Relaxed structures: amorphous SiO2/HfO2 with an oxide layer of 50% W and 50% Yb

Each slab has the added oxide between SiO2 below and HfO2 above. Learned potentials melted, quenched and relaxed it. DFT then relaxed only its middle, for up to 12 steps.

A slab (Hf24O114Si24W4Yb4), relaxed in r2SCAN:
170
Lattice="10.5 0 0 0 10.5 0 0 0 30" pbc="T T F"
O 2.688 8.373 5.276
O 5.634 8.903 5.315
O 8.114 7.74 5.373
O 8.917 5.226 5.608
O 0.233 7.231 5.597
O 9.83 2.774 5.82
O 2.514 5.866 5.945
O 7.098 3.295 6.024
Si 9.237 6.753 6.036
Si 4.132 8.754 5.977
O 1.936 1.716 6.096
Si 1.753 7.309 6.123
Si 7.04 8.724 6.12
O 4.581 2.198 6.285
Si 8.638 3.799 6.321
O 4.945 4.82 6.266
O 7.721 10.191 6.339
Si 0.407 1.832 6.647
O 3.812 10.216 6.585
O 10.269 0.332 6.692
Si 5.612 3.394 6.689
Si 3.354 1.25 6.797
Si 3.883 5.871 6.841
O 4.424 7.41 6.865
Si 8.854 0.055 7.451
O 6.888 8.104 7.641
O 9.16 6.843 7.658
O 1.863 7.658 7.742
O 8.757 3.938 7.948
O 0.353 2.418 8.186
O 8.46 1.379 8.301
O 5.71 3.415 8.294
O 3.043 1.366 8.365
O 3.432 5.638 8.396
Si 8.254 7.881 8.513
O 9.001 9.326 8.496
Si 9.342 2.672 8.779
Si 2.546 6.866 9.021
O 3.631 7.963 9.624
Si 5.58 3.749 9.841
Si 3.412 1.629 9.938
O 7.849 7.232 9.927
O 5.802 5.377 10.029
O 4.213 0.211 10.197
O 4.144 3.048 10.188
O 1.531 6.375 10.153
O 1.816 9.611 10.264
O 9.338 2.676 10.395
Si 3.412 9.316 10.479
O 6.645 3.111 10.807
Si 6.79 6.383 10.811
O 9.877 0.12 11.012
O 2.271 1.745 11.12
Si 0.628 9.637 11.37
Si 9.413 1.574 11.613
O 0.179 8.122 11.612
Si 1.003 6.69 11.665
O 5.866 7.36 11.657
O 7.695 5.539 11.917
O 10.346 5.594 11.99
O 3.859 9.01 12.017
O 8.065 1.508 12.514
Si 1.587 1.438 12.555
O 0.115 2.126 12.589
Yb 7.096 3.474 12.728
Si 5.219 8.401 12.675
O 1.348 10.334 12.665
O 2.144 6.703 12.768
O 6.375 9.598 12.766
Si 9.032 5.7 12.907
O 5.651 2.029 13.416
O 8.93 7.092 13.721
O 8.843 4.365 13.83
W 6.494 0.553 13.904
O 2.366 1.876 13.908
O 4.798 7.855 14.101
O 5.707 4.541 14.228
Yb 2.813 7.522 14.558
O 0.852 8.624 14.552
O 5.258 10.492 15.042
O 7.843 0.807 15.098
O 0.214 5.969 15.142
W 10.045 7.674 15.222
Si 2.361 1.956 15.52
O 3.406 5.685 15.517
W 4.658 4.461 15.637
O 8.604 8.731 15.636
O 3.726 2.888 15.771
Yb 9.927 4.102 15.754
O 0.978 2.53 16.174
O 2.563 0.674 16.483
O 2.999 8.358 16.749
Hf 7.996 10.186 16.835
O 8.358 4.418 17.016
O 0.137 7.795 17.048
Yb 4.518 10.029 17.047
O 5.624 4.731 17.109
O 6.434 8.703 17.163
O 9.893 0.319 17.32
O 6.412 0.832 17.366
O 0.858 4.988 17.361
Hf 0.977 1.123 18.009
Hf 1.683 8.109 18.164
Hf 7.171 4.57 18.539
O 2.813 3.236 18.582
O 8.112 6.474 18.703
O 4.298 0.901 18.767
O 8.034 2.643 18.836
O 2.529 6.309 18.808
O 2.015 9.979 18.816
O 0.373 2.967 18.948
W 1.547 4.547 18.888
Hf 6.685 7.976 18.942
O 7.844 9.833 18.956
Hf 6.463 1.33 19.29
O 5.686 3.24 19.433
O 4.875 8.725 19.395
O 5.662 6.196 19.487
O 10.396 8.141 19.833
O 10.401 0.854 19.937
O 0.345 5.167 20.186
Hf 3.96 2.648 20.256
Hf 9.325 2.664 20.28
Hf 3.901 6.515 20.296
Hf 9.276 6.473 20.307
Hf 9.306 9.783 20.329
Hf 3.667 10.116 20.288
O 8.211 4.595 20.604
O 3.03 4.639 20.695
O 8.014 1.115 20.834
O 2.56 1.257 20.834
O 7.913 8.068 20.806
O 2.795 8.163 20.788
O 5.22 1.03 20.903
O 3.902 2.896 22.409
O 9.153 2.888 22.411
O 3.908 6.388 22.409
O 9.157 6.391 22.408
O 3.907 9.886 22.412
O 9.156 9.888 22.411
O 1.377 2.889 22.606
O 6.627 2.889 22.605
O 1.383 6.391 22.601
O 6.632 6.391 22.608
O 1.38 9.89 22.606
O 6.63 9.888 22.603
Hf 2.493 1.14 22.895
Hf 7.744 1.139 22.895
Hf 2.496 4.64 22.893
Hf 7.744 4.639 22.894
Hf 2.499 8.14 22.895
Hf 7.749 8.139 22.896
Hf 5.157 2.889 23.992
Hf 10.407 2.888 23.995
Hf 5.161 6.389 23.995
Hf 10.414 6.389 23.99
Hf 5.164 9.887 23.993
Hf 10.411 9.887 23.994
O 1.057 1.138 24.422
O 3.867 1.145 24.364
O 6.307 1.138 24.418
O 9.116 1.14 24.368
O 1.058 4.64 24.416
O 3.864 4.642 24.369
O 6.306 4.638 24.419
O 9.117 4.642 24.365
O 1.064 8.138 24.418
O 3.872 8.139 24.369
O 6.313 8.141 24.42
O 9.123 8.141 24.368

A slab (Hf24O114Si24W4Yb4), relaxed in r2SCAN:
170
Lattice="10.5 0 0 0 10.5 0 0 0 30" pbc="T T F"
O 8.064 9.692 5.198
O 6.904 7.275 5.439
O 8.141 2.042 5.639
O 1.685 6.778 5.709
O 9.667 7.594 5.713
O 1.143 9.414 5.703
O 4.306 6.373 5.835
Si 8.178 8.204 5.903
O 1.596 1.596 6.016
O 2.412 4.269 6.077
Si 8.206 0.493 6.192
Si 0.683 7.931 6.237
O 10.346 3.455 6.391
Si 2.838 5.842 6.362
Si 5.647 7.048 6.491
Si 0.858 0.258 6.585
Si 1.409 3.101 6.65
O 9.749 0.4 6.707
Si 8.802 3.103 6.716
O 8.108 4.556 6.891
O 5.395 8.51 7.221
O 6.993 0.261 7.287
O 7.948 8.412 7.524
O 6.148 6.028 7.639
O 0.767 7.976 7.867
O 2.857 6.079 7.956
Si 6.639 9.309 7.956
O 8.52 2.298 8.112
O 1.36 10.481 8.107
O 1.627 2.932 8.237
Si 7.375 5.182 8.208
O 3.683 1.139 8.724
O 8.571 5.936 8.953
Si 0.899 9.18 8.958
O 6.852 3.969 9.142
Si 2.834 2.485 9.194
Si 7.573 2.539 9.445
O 3.663 3.864 9.358
Si 3.142 5.441 9.456
O 6.523 9.316 9.586
O 2.283 9.348 9.947
O 10.149 9.486 9.909
O 6.373 1.606 10.003
Si 3.088 0.286 10.055
O 1.603 5.387 10.083
O 2.22 1.652 10.502
O 4.121 6.218 10.46
Si 8.463 6.279 10.506
O 8.624 2.521 10.699
O 7.057 7.03 10.745
O 9.728 7.168 10.851
Si 6.861 8.631 11.031
O 4.355 0.213 11.072
Si 9.799 8.714 11.29
Si 5.546 1.307 11.391
O 8.469 5 11.455
Si 1.327 4.882 11.588
O 0.227 3.704 11.728
O 8.284 9.163 11.691
Si 9.14 3.573 11.77
O 4.867 2.703 11.957
O 2.714 4.217 12.03
O 5.753 8.557 12.206
Yb 4.708 6.638 12.427
O 0.487 8.746 12.375
O 6.442 0.711 12.562
O 0.895 6.066 12.581
Si 3.789 3.429 12.895
O 2.967 7.62 12.967
Si 1.385 7.546 13.09
O 8.598 3.362 13.319
O 6.826 5.856 13.462
O 4.389 4.634 13.842
O 2.972 2.436 13.902
Yb 5.938 9.835 13.987
W 7.977 4.839 14.317
O 0.858 7.584 14.626
O 4.366 0.351 14.804
O 9.443 5.801 14.88
O 5.281 7.613 14.92
Si 3.192 1.356 15.1
O 7.511 10.33 15.515
O 7.117 4.122 15.628
O 1.828 0.719 15.733
Yb 3.708 4.51 15.847
O 2 5.707 16.11
W 0.337 6.51 16.101
O 3.44 2.435 16.412
O 7.522 7.186 16.456
W 5.804 7.273 16.599
W 7.787 0.671 17.069
O 4.968 5.638 17.105
O 0.088 7.977 17.061
O 9.299 1.669 17.243
O 10.206 5.295 17.335
O 5.269 8.86 17.333
O 6.352 1.581 17.524
Hf 1.969 1.436 17.567
O 8.168 10.073 18.48
O 3.285 0.556 18.67
O 1.14 2.935 18.73
O 0.694 0.236 18.853
O 3.619 3.604 18.967
O 6.098 7.038 19.026
O 8.762 6.99 19.062
O 3.611 7.054 19.09
Yb 10.042 8.688 19.145
O 6.099 3.646 19.174
O 8.985 3.618 19.234
Hf 9.948 1.905 19.325
O 0.845 6.96 19.296
Hf 4.84 8.695 19.342
Hf 4.877 1.937 19.395
Hf 4.764 5.313 19.381
Hf 9.933 5.437 19.364
O 5.693 0.045 19.454
Hf 2.067 0.127 20.577
O 8.442 1.584 20.581
Hf 2.2 3.551 20.554
Hf 7.445 3.597 20.628
Hf 2.243 7.136 20.596
Hf 7.446 7.062 20.597
O 3.276 9.017 20.59
Hf 7.283 10.43 20.663
O 3.309 1.815 20.825
O 3.272 5.295 20.81
O 8.502 8.873 20.753
O 8.503 5.344 20.923
O 0.693 1.82 21.022
O 0.723 5.013 20.954
O 5.986 5.352 21.047
O 0.811 8.934 21.003
O 6.013 1.92 21.084
O 5.982 8.66 21.069
O 1.902 0.047 22.695
O 7.151 0.054 22.702
O 1.902 3.554 22.696
O 7.158 3.551 22.704
O 1.907 7.05 22.695
O 7.157 7.044 22.7
O 4.626 0.053 22.898
O 9.872 0.05 22.887
O 4.628 3.55 22.889
O 9.878 3.554 22.9
O 4.63 7.05 22.897
O 9.879 7.054 22.892
Hf 0.488 1.8 23.176
Hf 5.742 1.802 23.187
Hf 0.493 5.304 23.181
Hf 5.744 5.299 23.183
Hf 0.492 8.804 23.177
Hf 5.74 8.802 23.184
Hf 8.406 0.05 24.284
Hf 3.151 0.05 24.282
Hf 3.154 3.55 24.28
Hf 8.406 3.551 24.29
Hf 3.154 7.049 24.283
Hf 8.408 7.051 24.285
O 1.855 1.8 24.648
O 4.297 1.805 24.708
O 7.108 1.805 24.663
O 9.55 1.796 24.704
O 1.857 5.306 24.658
O 4.299 5.296 24.703
O 7.109 5.3 24.662
O 9.552 5.306 24.709
O 1.859 8.802 24.652
O 4.3 8.8 24.708
O 7.111 8.8 24.654
O 9.553 8.803 24.705

A slab (Hf24O114Si24W4Yb4), relaxed in r2SCAN:
170
Lattice="10.5 0 0 0 10.5 0 0 0 30" pbc="T T F"
O 3.106 8.949 5.254
O 0.48 10.253 5.283
O 5.95 8.423 5.405
O 4.925 0.256 5.735
O 8.492 9.428 5.842
Si 4.584 9.181 5.932
O 8.967 1.576 5.983
Si 1.683 9.349 5.977
O 7.892 6.78 6.08
Si 9.61 0.079 6.162
Si 7.364 8.308 6.249
O 0.907 7.991 6.37
O 6.48 2.259 6.498
O 8.209 4.13 6.674
O 10.202 5.732 6.793
Si 5.309 1.259 6.939
Si 8.014 2.541 6.905
Si 8.597 5.654 7.024
O 3.987 2.076 7.307
O 2.145 10.183 7.289
Si 0.682 6.831 7.449
O 4.511 8.769 7.526
O 10.131 0.107 7.719
O 2.105 6.207 7.821
O 7.072 8.589 7.833
O 5.833 0.377 8.201
Si 1.116 0.447 8.282
O 1.533 2.036 8.267
O 8.243 2.182 8.477
Si 3.064 2.583 8.505
Si 5.747 9.278 8.471
O 3.358 4.165 8.573
O 8.265 6.064 8.574
O 0.012 7.313 8.854
Si 2.675 5.5 9.14
Si 9.154 6.908 9.617
O 3.712 1.876 9.824
O 1.183 10.459 9.813
O 3.764 6.436 9.919
Si 8.492 2.375 10.026
O 5.693 8.828 9.969
O 1.577 5.131 10.358
O 9.823 3.224 10.546
O 8.565 8.16 10.462
O 7.481 3.562 10.63
O 9.319 5.787 10.747
O 8.544 1.021 10.901
Si 8.806 4.353 11.199
Si 4.025 1.467 11.331
O 2.206 8.065 11.294
Si 3.435 7.06 11.41
Si 5.441 9.101 11.522
O 4.493 10.409 11.57
Yb 1.415 9.843 11.777
O 2.503 1.43 12.008
Si 1.585 5.197 12.019
Si 8.353 8.524 12.03
O 5.036 2.377 12.117
O 4.724 7.783 12.087
O 6.896 9.211 12.25
Si 9.068 0.829 12.448
O 3.028 5.815 12.385
O 9.467 9.695 12.424
O 1.405 3.726 12.685
O 0.104 1.363 12.763
O 8.703 4.554 12.799
O 0.413 6.048 12.769
Si 1.485 2.192 13.021
O 8.592 7.271 13.011
Si 9.425 5.911 13.413
O 7.979 1.361 13.457
Yb 6.095 2.19 13.847
O 2.448 9.93 13.774
O 4.871 4.146 14.233
O 2.091 1.899 14.551
Si 3.082 0.478 14.755
O 4.681 0.89 14.845
O 9.347 5.685 14.985
O 2.006 5.635 15.315
O 6.542 3.144 15.878
W 5.222 4.55 15.895
O 5.21 8.817 15.945
O 9.818 2.12 15.975
O 4.663 6.338 15.98
O 2.884 0.313 16.398
O 7.175 0.491 16.393
O 6.838 5.647 16.358
O 7.869 7.779 16.65
O 2.36 8.069 16.645
Yb 1.205 1.841 16.73
Hf 8.153 2.234 16.847
W 1.431 6.177 16.837
Hf 8.904 5.837 16.901
O 10.437 7.299 16.888
W 6.025 7.476 16.852
Hf 5.272 0.155 16.958
O 3.963 3.788 16.971
O 0.308 4.8 17.268
O 0.602 10.325 17.534
Yb 8.613 9.597 17.674
O 8.363 3.984 17.872
W 2.111 9.299 17.886
O 6.335 9.238 18.147
O 2.616 5.946 18.325
O 8.732 1.138 18.424
O 5.512 6.806 18.431
O 3.817 9.724 18.415
O 5.422 1.336 18.581
O 1.992 2.344 18.607
O 8.695 6.3 18.924
Hf 3.385 4.035 19.026
O 1.567 8.28 19.264
O 5.324 4.281 19.506
O 9.045 9.241 19.697
Hf 8.561 4.293 19.835
O 1.637 4.447 20.055
Hf 5.291 9.395 20.075
O 9.976 2.977 20.279
Hf 8.841 1.093 20.395
Hf 5.441 2.069 20.442
O 7.417 2.761 20.358
Hf 5.449 6.285 20.4
Hf 1.938 6.489 20.379
O 4.09 7.877 20.391
Hf 8.696 7.482 20.521
Hf 1.442 2.413 20.551
O 3.53 2.754 20.587
O 6.747 7.975 20.566
O 4.163 0.296 20.92
O 6.953 0.308 20.897
O 0.266 0.658 20.919
O 0.01 6.224 20.892
O 3.641 5.503 20.959
O 7.351 5.54 20.97
O 1.92 1.625 22.553
O 5.421 1.625 22.556
O 8.921 1.626 22.556
O 1.922 6.877 22.562
O 5.421 6.873 22.559
O 8.925 6.877 22.559
O 1.925 4.349 22.751
O 5.424 4.346 22.753
O 8.925 4.35 22.756
O 1.925 9.598 22.754
O 5.425 9.596 22.751
O 8.923 9.598 22.753
Hf 0.173 0.213 23.037
Hf 3.675 0.211 23.036
Hf 7.175 0.212 23.039
Hf 0.174 5.465 23.044
Hf 3.675 5.463 23.041
Hf 7.174 5.462 23.041
Hf 1.924 2.874 24.139
Hf 5.423 2.874 24.142
Hf 8.924 2.874 24.142
Hf 1.923 8.127 24.146
Hf 5.423 8.125 24.143
Hf 8.923 8.126 24.143
O 0.173 1.579 24.509
O 3.673 1.579 24.507
O 7.175 1.578 24.513
O 0.173 6.831 24.517
O 3.675 6.83 24.515
O 7.174 6.83 24.512
O 0.176 4.02 24.566
O 3.674 4.021 24.567
O 7.173 4.02 24.568
O 0.173 9.273 24.566
O 3.675 9.272 24.567
O 7.172 9.271 24.567

A slab (Hf24O114Si24W4Yb4), relaxed in r2SCAN:
170
Lattice="10.5 0 0 0 10.5 0 0 0 30" pbc="T T F"
O 5.563 3.87 5.264
O 8.309 4.967 5.278
O 2.836 3.386 5.498
O 0.028 6.51 5.538
O 0.514 9.245 5.654
O 0.252 3.848 5.762
O 1.137 1.319 5.956
Si 7.028 4.199 5.966
Si 9.777 5.136 6
Si 4.324 3.213 6.14
O 6.629 0.207 6.158
O 9.182 0.542 6.177
O 7.637 2.713 6.174
Si 1.472 2.885 6.235
O 4.456 1.588 6.269
O 4.326 9.26 6.317
Si 0.607 7.782 6.368
Si 0.201 0.11 6.489
Si 5.103 0.162 6.71
Si 7.81 1.194 6.674
O 2.194 7.564 6.686
O 6.644 5.121 7.261
Si 3.623 8.075 7.257
O 4.559 6.758 7.47
O 4.365 4.037 7.563
O 9.522 5.233 7.587
O 10.154 7.907 7.691
O 1.792 2.909 7.826
Si 5.218 5.362 8.029
O 0.399 10.289 8.11
O 5.194 0.178 8.318
O 7.838 1.337 8.276
O 3.38 8.829 8.682
Si 10.381 8.952 8.923
Si 9.14 4.757 9.042
O 7.929 3.739 9.087
Si 1.467 3.868 9.145
O 1.758 5.512 9.173
Si 4.385 9.847 9.451
Si 7.568 2.272 9.622
O 10.395 3.876 9.575
O 5.356 5.294 9.609
O 1.21 8.188 9.621
O 8.647 6.094 9.777
O 9.248 8.68 10.072
O 6.112 2.734 10.345
O 2.263 3.101 10.309
Si 1.512 6.737 10.287
O 3.487 0.275 10.394
O 5.475 9.084 10.398
O 8.535 1.694 10.777
Si 5.695 4.262 10.818
Si 9.207 7.182 10.813
O 0.17 6.597 11.226
O 2.762 6.513 11.322
O 6.857 4.996 11.676
O 4.413 4.394 11.816
Si 1.874 2.796 11.858
Si 3.107 0.142 11.976
O 0.363 2.268 11.993
Si 5.617 9.028 12.015
O 8.254 7.168 12.109
Si 9.32 1.829 12.205
O 1.762 9.831 12.231
Si 3.181 5.309 12.342
O 2.916 1.704 12.435
O 5.748 7.456 12.458
O 6.97 9.838 12.493
O 1.986 4.24 12.608
Si 6.935 6.322 12.601
O 4.365 9.824 12.667
O 9.447 0.311 12.859
O 8.554 2.799 13.222
O 3.468 6.005 13.809
Yb 0.779 9.814 13.998
W 8.061 9.883 14.044
O 7.028 5.796 14.13
O 9.217 8.536 14.219
O 1.545 7.836 14.488
O 2.334 0.431 14.911
Yb 7.88 3.698 14.941
O 6.197 1.699 14.986
O 6.801 9.101 15.066
O 8.752 0.551 15.291
W 2.445 6.546 15.299
O 1.736 4.838 15.444
O 9.019 5.452 15.693
Yb 7.758 7.196 15.698
O 9.672 2.95 16.111
O 3.741 7.189 16.355
Hf 0.05 4.733 16.531
O 0.55 10.023 16.498
W 5.904 1.552 16.702
Hf 2.481 0.511 16.759
O 4.614 0.169 16.915
O 1.093 6.777 16.889
Hf 9.691 1.064 17
O 6.985 3.228 16.97
O 4.357 2.713 17.127
O 9.108 8.039 17.103
O 7.459 0.908 17.496
O 1.17 1.889 17.455
O 6.646 7.302 17.497
Hf 0.431 8.39 17.877
Yb 4.753 8.2 18.02
O 2.348 9.532 18.359
O 10.12 4.606 18.486
O 2.603 4.225 18.551
O 9.523 9.977 18.598
O 5.763 4.383 18.732
O 9.473 2.133 18.843
Hf 7.975 8.232 18.803
O 6.301 9.413 18.796
W 4.131 3.345 18.95
Hf 7.491 2.871 19.006
O 5.647 1.861 19.165
Hf 0.944 3.003 19.248
O 10.071 7.315 19.408
O 3.036 1.876 19.482
O 4.701 6.974 19.692
O 7.681 6.632 20.016
Hf 9.548 5.572 20.228
Hf 2.365 0.007 20.266
Hf 6.144 0.152 20.285
Hf 9.515 0.447 20.338
Hf 5.915 5.67 20.285
O 0.805 1.435 20.468
O 7.728 1.452 20.463
O 7.881 4.191 20.515
O 4.394 4.024 20.707
O 7.89 9.432 20.714
O 0.74 9.467 20.731
O 4.258 9.851 20.651
O 0.571 4.24 20.763
O 2.517 0.137 22.362
O 6.022 0.135 22.361
O 9.52 0.139 22.362
O 2.526 5.387 22.375
O 6.025 5.387 22.375
O 9.528 5.392 22.381
O 2.521 2.861 22.566
O 6.024 2.86 22.563
O 9.524 2.864 22.57
O 2.526 8.108 22.558
O 6.024 8.106 22.559
O 9.525 8.11 22.567
Hf 0.775 9.226 22.843
Hf 4.275 9.224 22.841
Hf 7.773 9.223 22.845
Hf 0.774 3.978 22.863
Hf 4.274 3.976 22.855
Hf 7.773 3.978 22.86
Hf 2.52 1.386 23.95
Hf 6.022 1.386 23.948
Hf 9.521 1.386 23.951
Hf 2.527 6.641 23.957
Hf 6.024 6.639 23.958
Hf 9.527 6.643 23.963
O 0.769 0.091 24.318
O 4.272 0.093 24.313
O 7.77 0.091 24.318
O 0.782 5.345 24.338
O 4.277 5.344 24.33
O 7.775 5.344 24.335
O 0.771 2.532 24.384
O 4.271 2.533 24.379
O 7.77 2.533 24.382
O 0.779 7.789 24.377
O 4.275 7.789 24.378
O 7.773 7.787 24.379

A slab (Hf24O114Si24W4Yb4), relaxed in r2SCAN:
170
Lattice="10.5 0 0 0 10.5 0 0 0 30" pbc="T T F"
O 8.124 0.929 5.318
O 9.106 3.44 5.518
O 7.974 6.078 5.462
O 7.489 8.835 5.535
O 5.513 0.102 5.631
O 0.269 1.223 5.59
Si 9.298 1.867 5.956
Si 7.098 10.354 5.979
O 2.879 0.58 6.13
O 4.642 2.486 6.222
Si 8.251 4.642 6.24
Si 7.268 7.373 6.215
O 5.643 7.14 6.255
O 6.774 4.021 6.44
O 1.047 9.253 6.394
Si 1.318 0.357 6.51
Si 4.408 0.924 6.514
O 4.247 4.987 6.477
O 2.831 7.26 6.574
Si 5.257 3.793 6.909
Si 4.265 6.544 6.897
Si 1.547 7.996 7.301
O 7.22 0.104 7.591
O 9.171 1.807 7.576
O 9.016 5.047 7.629
O 0.276 7.023 7.583
O 8.074 7.434 7.649
O 1.049 0.831 8.047
O 4.71 0.629 8.104
Si 9.333 6.546 8.203
O 5.75 8.758 8.408
O 5.366 3.629 8.521
O 4.401 6.579 8.519
Si 6.03 10.327 8.645
Si 10.263 1.562 8.728
O 2.059 8.61 8.708
O 2.837 3.448 9.081
O 0.208 3.044 9.184
Si 4.99 7.785 9.504
Si 4.41 3.353 9.845
O 9.562 6.501 9.787
O 9.577 0.766 9.913
O 6.713 0.17 9.994
Si 1.48 3.468 10.06
Si 2.228 8.652 10.285
O 3.823 8.513 10.391
O 5.165 2.074 10.766
O 0.971 4.881 10.763
O 6.006 7.642 10.789
Si 0.219 6.327 10.921
O 1.383 7.436 10.889
O 1.777 10.034 10.972
O 1.72 2.206 11.073
O 4.274 4.429 11.065
Si 6.241 0.932 11.314
Si 9.135 0.485 11.421
O 9.095 9.355 11.456
Si 1.518 0.814 11.894
O 7.768 1.281 11.89
O 9.838 6.797 12.244
Si 5.997 8.477 12.23
O 5.731 10.14 12.18
O 10.409 0.915 12.367
Si 9.002 8.157 12.543
Si 3.722 4.749 12.602
O 3.489 6.345 12.699
O 7.441 7.994 12.829
O 2.412 3.944 12.972
O 2.303 0.927 13.275
O 5.013 8.107 13.413
O 9.552 3.387 13.74
O 4.862 4.422 13.742
O 9.597 8.846 13.93
Yb 1.162 2.753 14.008
O 2.58 8.835 14.35
W 3.501 7.332 14.383
O 7.106 3.84 14.839
O 5.163 1.996 14.991
Si 5.465 3.596 14.976
O 2.338 6.07 14.983
O 7.587 0.46 15.104
Yb 3.425 0.373 15.158
W 9.107 10.082 15.221
W 8.938 3.966 15.321
O 10.326 0.872 15.418
O 9.332 5.681 15.545
O 2.364 2.115 15.624
O 4.568 7.506 15.889
O 0.25 3.514 15.989
O 5.16 4.048 16.527
Yb 0.946 5.801 16.582
O 8.938 9.16 16.692
O 5.02 10.297 16.696
Yb 6.385 1.508 16.788
O 1.98 10.314 16.761
Hf 1.064 1.626 17.026
O 8.384 3.112 16.976
O 1.811 7.544 17.229
Hf 4.987 8.495 17.587
O 2.329 4.573 17.782
O 7.362 0.373 18.331
Hf 1.548 9.057 18.337
O 10.436 0.296 18.4
O 2.551 1.766 18.396
O 10.14 5.522 18.417
O 6.812 8.182 18.394
Hf 5.175 4.529 18.481
O 4.489 6.533 18.454
O 7.039 5.286 18.578
O 0.31 2.933 18.68
O 10.231 8.22 18.679
O 6.203 2.698 18.759
Hf 8.728 4.149 18.809
Hf 8.545 9.247 18.833
O 3.579 9.103 18.936
W 2.056 3.684 19.331
O 3.834 3.365 19.68
Hf 6.981 1.347 20.027
Hf 3.279 0.973 20.086
Hf 10.412 1.367 20.106
O 8.691 2.543 20.054
Hf 10.331 6.739 20.053
Hf 6.803 6.771 20.104
O 1.698 7.618 20.109
Hf 3.681 7.167 20.214
O 8.528 7.808 20.333
O 8.702 0.015 20.508
O 5.187 0.458 20.462
O 1.584 5.06 20.466
O 5.203 5.357 20.535
O 1.643 10.379 20.462
O 8.731 5.25 20.559
O 1.668 2.371 20.707
O 5.345 8.02 20.672
O 3.428 1.16 22.176
O 6.928 1.161 22.178
O 10.428 1.153 22.18
O 3.429 6.412 22.181
O 6.928 6.413 22.184
O 10.432 6.403 22.184
O 3.429 3.885 22.377
O 6.932 3.887 22.372
O 10.431 3.877 22.374
O 3.43 9.134 22.379
O 6.928 9.134 22.377
O 10.429 9.127 22.365
Hf 1.679 4.999 22.666
Hf 5.181 5.003 22.662
Hf 8.683 5.001 22.665
Hf 1.678 10.247 22.658
Hf 8.68 10.25 22.659
Hf 5.179 10.251 22.664
Hf 3.428 2.413 23.762
Hf 6.929 2.417 23.761
Hf 10.429 2.41 23.765
Hf 3.428 7.663 23.768
Hf 6.929 7.666 23.768
Hf 10.429 7.665 23.763
O 1.678 1.118 24.13
O 5.176 1.123 24.133
O 8.678 1.12 24.132
O 1.682 6.37 24.138
O 5.177 6.372 24.136
O 8.68 6.372 24.137
O 1.677 3.559 24.194
O 5.182 3.563 24.186
O 8.68 3.562 24.191
O 1.674 8.812 24.189
O 5.179 8.814 24.196
O 8.683 8.814 24.188
